Crystal record: ZnIrBr6 (R-3)

This crystal was derived from ZnIrF6 (R-3; itself a constructed crystal) by replacing F by Br.

r2SCAN: meta-GGA DFT (VASP), gave the structure
PBEsol: plane-wave DFT (GPAW), relaxed for itself
SevenNet-l3i5: machine-learned potential, relaxed for itself

Computing times, on virtual CPUs of a shared Intel Xeon server
Method | k-points | One run
r2SCAN (VASP) | 7×7×7 | not given
r2SCAN (GPAW) | 7×7×7 | 5.6 min on 8 CPUs
PBEsol (GPAW) | 7×7×7 | 2.8 min on 4 CPUs
SevenNet-l3i5 | n/a | under 1 s on 1 CPU
One run is the wall time to compute the 8-atom cell from scratch, at fixed geometry with those k-points, plus any analysis of its bands, orbitals and charges, which differs between methods.

The formation energy's elemental references include the Br2 molecule. The density of states is a broadened average over interpolated bands, and can be 20% or more from the value at the Fermi level itself.

The crystal is trigonal (R-3). Its primitive cell in extended XYZ format, in Å:
8
Lattice="3.1942 1.8441 5.715 -3.1942 1.8441 5.715 0 -3.6883 5.715" pbc="T T T"
Br -1.054 -1.765 7.167
Br 1.054 1.765 9.978
Br -1.001 1.795 7.167
Br 1.001 -1.795 9.978
Br 2.055 -0.03 7.167
Br -2.055 0.03 9.978
Zn 0 0 0
Ir 0 0 8.573

Formation energy (eV/atom): r2SCAN gives −0.601, PBEsol gives −0.538, SevenNet-l3i5 gives −0.450
Volume per atom (Å³): r2SCAN gives 25.25, PBEsol gives 24.23, SevenNet-l3i5 gives 26.08
Bulk modulus (GPa): SevenNet-l3i5 gives 26
Density of states at E_F (states/eV per atom): r2SCAN gives 0.67, PBEsol gives 0.63

It has no band gap in r2SCAN, and the states at the Fermi level are mainly Br p and Ir d. The hybrid HSE06 in the program VASP has no result, as it failed a test of convergence.

At 0 K, SevenNet-l3i5 finds no imaginary vibration in a supercell of 64 atoms.